Relaxed crystal structures

RhSb (Pnma), relaxed in r2SCAN:
{"group": "Pnma", "cell": {"a": 5.994, "b": 3.884, "c": 6.4}, "sites": [["Rh", "4c", 0.0051, 0.25, 0.1961], ["Sb", "4c", 0.1978, 0.25, 0.5905]]}

LaRh6Sb4 (P-6m2), relaxed in r2SCAN:
{"group": "P-6m2", "cell": {"a": 7.576, "c": 4.083}, "sites": [["La", "1a", 0, 0, 0], ["Rh", "3j", 0.5349, 0.4651, 0], ["Rh", "3k", 0.2016, 0.7984, 0.5], ["Sb", "1c", "1/3", "2/3", 0], ["Sb", "3k", 0.8074, 0.1926, 0.5]]}

Rh3Sb2 (P-6m2), relaxed in r2SCAN:
{"group": "P-6m2", "cell": {"a": 7.611, "c": 3.844}, "sites": [["Rh", "3j", 0.5365, 0.4635, 0], ["Rh", "3k", 0.2026, 0.7974, 0.5], ["Sb", "1c", "1/3", "2/3", 0], ["Sb", "3k", 0.8191, 0.1809, 0.5]]}

BaRh3Si2 (Imma), relaxed in r2SCAN:
{"group": "Imma", "cell": {"a": 7.026, "b": 10.118, "c": 5.785}, "sites": [["Ba", "4e", 0, 0.25, 0.7236], ["Rh", "4c", 0.25, 0.25, 0.25], ["Rh", "8f", 0.2814, 0, 0], ["Si", "8h", 0, 0.077, 0.2053]]}

La2Rh6P (Fm-3m), relaxed in r2SCAN:
{"group": "Fm-3m", "cell": {"a": 8.53}, "sites": [["La", "8c", 0.25, 0.25, 0.25], ["Rh", "24e", 0.2662, 0, 0], ["P", "4a", 0, 0, 0]]}

Rh2Pt (Pnma), relaxed in r2SCAN:
{"group": "Pnma", "cell": {"a": 5.442, "b": 3.846, "c": 8.161}, "sites": [["Rh", "4c", 0.1236, 0.25, 0.0826], ["Rh", "4c", 0.1244, 0.25, 0.7528], ["Pt", "4c", 0.1264, 0.25, 0.4147]]}
